Relaxed structures from a DFT study of Si2Cl6 adsorbed on amorphous Si3N4 with 4.3 NH2 and 4.3 NH per nm²

They can include metastable forms and reference structures, such as a clean host or a free molecule. Learned potentials proposed many of the starting structures, and made any amorphous part.

A slab (Cl6H28N46Si33), relaxed in r2SCAN+rVV10 with the first 39 atoms held:
113
Lattice="10.7284 0 0 0.5929 10.8538 0 0 0 30" pbc="T T F"
H 2.188 4.547 5
H 5.754 2.33 5.18
H 10.494 4.261 5.169
H 3.997 7.335 5.398
H 6.981 8.052 5.417
H 3.483 2.948 5.589
H 6.258 10.457 5.727
H 5.228 4.859 5.786
Si 1.007 4.577 5.898
H 1.956 8.568 6.009
H 10.335 1.802 6.179
N 3.734 6.919 6.282
Si 5.192 1.868 6.478
N 3.711 2.662 6.536
N 8.811 6.255 6.483
H 2.967 10.382 6.474
N 5.474 0.144 6.553
H 8.732 0.884 6.606
H 11.187 8.916 6.608
N 0.959 6.191 6.706
Si 7.428 7.49 6.714
N 8.138 0.096 6.828
Si 4.791 5.75 6.882
Si 2.231 7.385 6.867
N 10.335 8.554 7.019
N 1.193 3.546 7.276
Si 10.277 6.88 7.401
N 3.258 10.443 7.433
Si 10.619 2.415 7.501
N 6.178 6.616 7.522
Si 6.697 0.455 7.707
N 6.376 2.136 7.84
Si 2.889 3.427 7.774
Si 9.291 9.658 7.783
Si 8.696 4.95 7.914
N 7.897 8.588 7.904
N 9.094 3.269 7.985
N 3.942 4.813 8.137
N 2.371 7.853 8.543
Si 2.264 0.796 8.613
N 0.54 1.139 8.568
Si 3.483 9.261 8.636
Si 7.5 3.029 8.836
N 9.802 5.962 8.781
N 7.273 4.739 8.889
N 3.086 2.257 8.988
N 4.979 8.638 9.013
Si 6.642 8.914 9.043
Si 6.427 6.201 9.217
N 7.104 10.53 9.344
N 9.646 10.515 9.319
Si 3.922 5.099 9.825
N 3.419 10.567 9.816
Si 10.531 0.247 9.893
Si 1.959 7.071 10.11
N 7.043 7.585 10.094
N 5.012 6.287 10.244
N 2.298 5.345 10.291
Si 10.021 5.749 10.439
N 7.807 2.459 10.455
Si 8.421 10.335 10.514
Si 3.68 2.447 10.602
N 4.642 3.797 10.593
Si 4.706 7.944 10.625
N 0.972 9.665 10.605
N 10.511 4.112 10.803
N 11.099 7.049 10.759
N 3.036 7.99 11.147
N 4.756 1.269 11.227
N 10.497 1.346 11.279
Si 9.435 2.769 11.273
Si 4.396 10.708 11.257
Si 1.433 4.243 11.365
Si 10.622 8.574 11.43
N 8.943 8.861 11.379
N 2.224 2.695 11.537
H 5.111 3.997 11.475
N 8.704 6.012 11.494
Si 6.466 1.781 11.551
Si 7.903 7.505 11.56
N 5.274 9.281 11.589
N 7.41 0.401 11.9
Si 2.139 9.347 11.856
Si 1.311 1.38 12.15
H 8.569 5.327 12.226
N 2.942 10.831 12.33
H 5.618 9.105 12.525
H 7.874 10.691 12.727
N 6.212 2.913 12.796
N 9.071 3.208 12.911
N 0.842 8.819 12.86
N 1.32 4.759 13.025
N 7.034 7.574 13.039
H 6.973 3.471 13.147
H 0.907 5.672 13.179
H 9.789 3.755 13.37
H 6.55 6.763 13.396
H 8.654 2.538 13.543
H 5.48 2.737 13.472
H 2.186 4.703 13.553
H 0.884 8.329 13.738
H 7.376 8.143 13.799
N 0.886 1.825 13.887
H 0.92 2.86 13.908
H 10.653 1.534 14.066
Cl 3.481 2.683 14.709
Cl 3.667 8.483 14.77
Cl 5.998 10.746 14.753
Si 1.908 1.19 15.313
Si 4.124 10.342 15.542
Cl 0.964 10.507 15.681
Cl 1.413 2.288 16.99
Cl 4.385 10.104 17.552

A slab (Cl6H28N46Si33), relaxed in r2SCAN+rVV10 with the first 39 atoms held:
113
Lattice="10.7284 0 0 0.5929 10.8538 0 0 0 30" pbc="T T F"
H 2.188 4.547 5
H 5.754 2.33 5.18
H 10.494 4.261 5.169
H 3.997 7.335 5.398
H 6.981 8.052 5.417
H 3.483 2.948 5.589
H 6.258 10.457 5.727
H 5.228 4.859 5.786
Si 1.007 4.577 5.898
H 1.956 8.568 6.009
H 10.335 1.802 6.179
N 3.734 6.919 6.282
Si 5.192 1.868 6.478
N 3.711 2.662 6.536
N 8.811 6.255 6.483
H 2.967 10.382 6.474
N 5.474 0.144 6.553
H 8.732 0.884 6.606
H 11.187 8.916 6.608
N 0.959 6.191 6.706
Si 7.428 7.49 6.714
N 8.138 0.096 6.828
Si 4.791 5.75 6.882
Si 2.231 7.385 6.867
N 10.335 8.554 7.019
N 1.193 3.546 7.276
Si 10.277 6.88 7.401
N 3.258 10.443 7.433
Si 10.619 2.415 7.501
N 6.178 6.616 7.522
Si 6.697 0.455 7.707
N 6.376 2.136 7.84
Si 2.889 3.427 7.774
Si 9.291 9.658 7.783
Si 8.696 4.95 7.914
N 7.897 8.588 7.904
N 9.094 3.269 7.985
N 3.942 4.813 8.137
N 2.371 7.853 8.543
Si 2.254 0.79 8.621
N 0.534 1.136 8.566
Si 3.488 9.259 8.628
Si 7.492 3.033 8.844
N 9.802 5.952 8.787
N 7.273 4.745 8.887
N 3.077 2.252 8.99
N 4.984 8.634 8.995
Si 6.641 8.924 9.039
Si 6.428 6.203 9.22
N 7.103 10.537 9.34
N 9.649 10.51 9.322
Si 3.929 5.089 9.822
N 3.396 10.544 9.825
Si 10.507 0.3 9.915
Si 1.971 7.051 10.074
N 7.015 7.607 10.122
N 5.014 6.281 10.242
N 2.305 5.341 10.275
N 7.775 2.476 10.466
Si 10.026 5.752 10.456
Si 8.413 10.345 10.515
Si 3.647 2.453 10.616
N 4.643 3.785 10.588
Si 4.73 7.944 10.611
N 11.101 7.089 10.679
N 0.93 9.723 10.698
N 10.518 4.136 10.883
N 3.039 7.983 11.102
N 4.725 1.269 11.237
N 10.47 1.383 11.275
Si 9.412 2.789 11.307
Si 4.367 10.713 11.285
Si 1.456 4.284 11.415
Si 10.605 8.564 11.364
N 8.955 8.868 11.368
H 5.098 3.994 11.474
N 8.711 6.038 11.51
Si 6.434 1.78 11.553
N 2.224 2.713 11.566
Si 7.904 7.523 11.578
N 5.233 9.279 11.605
Si 2.201 9.359 11.778
N 7.34 0.376 11.885
Si 1.258 1.44 12.244
H 8.643 5.388 12.287
N 2.904 10.83 12.333
H 5.753 9.125 12.465
N 6.164 2.881 12.83
H 8.018 10.764 12.777
N 8.972 3.18 12.939
N 1.472 5.179 12.89
H 1.283 7.495 12.904
N 0.976 8.482 12.882
N 7.071 7.701 13.07
H 6.919 3.435 13.209
H 2.367 5.54 13.202
H 8.551 2.4 13.436
H 6.468 6.965 13.413
H 5.423 2.694 13.487
H 9.818 3.393 13.46
H 1 4.787 13.695
N 0.802 1.973 13.805
H 7.638 8.053 13.834
H 10.805 1.443 14.276
Cl 9.935 10.271 14.327
H 1.571 2.105 14.451
Si 0.855 8.809 14.672
Cl 2.842 7.658 14.822
Cl 10.391 7.306 15.445
Cl 3.101 0.045 15.841
Si 1.868 10.122 16.371
Cl 0.161 0.874 17.012
Cl 2.109 8.925 18.003

A slab (Cl6H28N46Si33), relaxed in r2SCAN+rVV10 with the first 39 atoms held:
113
Lattice="10.7284 0 0 0.5929 10.8538 0 0 0 30" pbc="T T F"
H 2.188 4.547 5
H 5.754 2.33 5.18
H 10.494 4.261 5.169
H 3.997 7.335 5.398
H 6.981 8.052 5.417
H 3.483 2.948 5.589
H 6.258 10.457 5.727
H 5.228 4.859 5.786
Si 1.007 4.577 5.898
H 1.956 8.568 6.009
H 10.335 1.802 6.179
N 3.734 6.919 6.282
Si 5.192 1.868 6.478
N 3.711 2.662 6.536
N 8.811 6.255 6.483
H 2.967 10.382 6.474
N 5.474 0.144 6.553
H 8.732 0.884 6.606
H 11.187 8.916 6.608
N 0.959 6.191 6.706
Si 7.428 7.49 6.714
N 8.138 0.096 6.828
Si 4.791 5.75 6.882
Si 2.231 7.385 6.867
N 10.335 8.554 7.019
N 1.193 3.546 7.276
Si 10.277 6.88 7.401
N 3.258 10.443 7.433
Si 10.619 2.415 7.501
N 6.178 6.616 7.522
Si 6.697 0.455 7.707
N 6.376 2.136 7.84
Si 2.889 3.427 7.774
Si 9.291 9.658 7.783
Si 8.696 4.95 7.914
N 7.897 8.588 7.904
N 9.094 3.269 7.985
N 3.942 4.813 8.137
N 2.371 7.853 8.543
Si 2.248 0.789 8.62
N 0.528 1.13 8.569
Si 3.486 9.26 8.628
Si 7.492 3.033 8.842
N 9.803 5.953 8.788
N 7.272 4.745 8.884
N 3.078 2.248 8.983
N 4.98 8.637 9.003
Si 6.64 8.922 9.039
Si 6.428 6.204 9.22
N 7.105 10.535 9.341
N 9.653 10.489 9.331
Si 3.926 5.095 9.82
N 3.384 10.543 9.827
Si 10.506 0.291 9.926
Si 1.963 7.055 10.081
N 7.024 7.604 10.113
N 5.013 6.285 10.244
N 2.3 5.344 10.262
N 7.775 2.476 10.463
Si 10.02 5.75 10.458
Si 8.411 10.331 10.523
Si 3.651 2.453 10.605
N 4.642 3.789 10.582
Si 4.722 7.945 10.618
N 11.094 7.088 10.698
N 0.918 9.72 10.739
N 10.514 4.134 10.879
N 3.03 7.983 11.122
N 4.724 1.269 11.228
N 10.475 1.384 11.275
Si 9.41 2.786 11.307
Si 4.361 10.716 11.282
Si 1.454 4.279 11.397
Si 10.6 8.554 11.399
N 8.947 8.858 11.399
Si 6.434 1.778 11.544
N 2.225 2.712 11.546
H 5.096 3.995 11.469
N 8.694 6.02 11.503
Si 7.894 7.509 11.58
N 5.229 9.283 11.604
Si 2.192 9.36 11.81
N 7.323 0.365 11.88
Si 1.262 1.451 12.243
H 8.655 5.387 12.296
N 2.907 10.834 12.342
H 5.719 9.113 12.477
N 6.166 2.884 12.819
H 8.065 10.801 12.786
N 8.975 3.162 12.941
N 1.491 5.173 12.864
N 0.976 8.47 12.945
H 1.288 7.485 12.972
N 7.025 7.639 13.053
H 6.93 3.427 13.198
H 2.393 5.52 13.168
H 8.556 2.375 13.429
H 6.547 6.828 13.421
H 5.439 2.686 13.488
H 9.836 3.343 13.454
H 1.003 4.821 13.676
N 0.836 2.047 13.793
H 7.49 8.117 13.816
Cl 9.981 10.421 14.222
H 0.221 1.454 14.339
H 1.641 2.275 14.364
Si 0.778 8.85 14.73
Cl 9.582 5.812 15.089
Cl 2.3 7.251 15.176
Cl 1.934 10.239 15.746
Si 9.987 7.605 16.033
Cl 8.142 8.463 16.333
Cl 10.744 7.228 17.882

A slab (Cl6H28N46Si33), relaxed in r2SCAN+rVV10 with the first 39 atoms held:
113
Lattice="10.7284 0 0 0.5929 10.8538 0 0 0 30" pbc="T T F"
H 2.188 4.547 5
H 5.754 2.33 5.18
H 10.494 4.261 5.169
H 3.997 7.335 5.398
H 6.981 8.052 5.417
H 3.483 2.948 5.589
H 6.258 10.457 5.727
H 5.228 4.859 5.786
Si 1.007 4.577 5.898
H 1.956 8.568 6.009
H 10.335 1.802 6.179
N 3.734 6.919 6.282
Si 5.192 1.868 6.478
N 3.711 2.662 6.536
N 8.811 6.255 6.483
H 2.967 10.382 6.474
N 5.474 0.144 6.553
H 8.732 0.884 6.606
H 11.187 8.916 6.608
N 0.959 6.191 6.706
Si 7.428 7.49 6.714
N 8.138 0.096 6.828
Si 4.791 5.75 6.882
Si 2.231 7.385 6.867
N 10.335 8.554 7.019
N 1.193 3.546 7.276
Si 10.277 6.88 7.401
N 3.258 10.443 7.433
Si 10.619 2.415 7.501
N 6.178 6.616 7.522
Si 6.697 0.455 7.707
N 6.376 2.136 7.84
Si 2.889 3.427 7.774
Si 9.291 9.658 7.783
Si 8.696 4.95 7.914
N 7.897 8.588 7.904
N 9.094 3.269 7.985
N 3.942 4.813 8.137
N 2.371 7.853 8.543
Si 2.261 0.795 8.616
N 0.539 1.139 8.563
Si 3.486 9.26 8.629
Si 7.496 3.029 8.836
N 9.802 5.96 8.787
N 7.273 4.74 8.89
N 3.078 2.263 8.998
N 4.979 8.625 9.002
Si 6.639 8.916 9.041
Si 6.426 6.201 9.217
N 7.102 10.53 9.343
N 9.646 10.518 9.315
Si 3.915 5.103 9.819
N 3.425 10.559 9.806
Si 10.524 0.268 9.9
Si 1.961 7.073 10.103
N 7.038 7.589 10.101
N 2.293 5.35 10.27
N 5.013 6.283 10.251
Si 10.037 5.742 10.45
N 7.784 2.457 10.453
Si 8.425 10.333 10.51
Si 3.651 2.449 10.621
N 4.635 3.797 10.6
Si 4.701 7.945 10.619
N 0.964 9.681 10.613
N 10.532 4.111 10.825
N 11.107 7.056 10.76
N 3.033 7.996 11.143
N 4.74 1.269 11.227
N 10.48 1.357 11.272
Si 9.431 2.775 11.275
Si 4.376 10.706 11.26
Si 1.465 4.265 11.395
Si 10.636 8.577 11.426
N 8.958 8.862 11.377
Si 6.449 1.762 11.534
H 5.044 4.085 11.478
N 8.72 6.017 11.509
Si 7.92 7.507 11.549
N 2.227 2.7 11.583
N 5.26 9.28 11.589
Si 2.143 9.369 11.842
N 7.383 0.385 11.893
Si 1.268 1.405 12.23
H 8.604 5.323 12.241
N 2.941 10.836 12.314
H 5.765 9.123 12.455
H 7.882 10.691 12.736
N 6.21 2.778 12.911
N 8.987 3.23 12.888
N 0.858 8.817 12.878
N 1.597 4.987 12.954
H 1.286 5.943 13.049
N 7.048 7.645 13.044
H 6.818 3.574 13.056
H 5.252 2.967 13.161
H 6.446 6.877 13.316
H 8.479 2.531 13.419
H 9.821 3.45 13.423
H 0.958 8.165 13.642
H 1.292 4.423 13.737
N 0.786 1.856 13.83
H 7.62 7.902 13.838
H 10.732 1.323 14.188
H 1.545 1.784 14.499
Cl 4.53 0.432 14.765
Cl 4.072 4.245 15.036
Cl 7.813 0.745 15.394
Cl 7.327 4.614 15.628
Si 5.928 1.263 15.988
Si 5.641 3.6 16.17
Cl 5.661 0.474 17.852
Cl 5.239 4.052 18.115
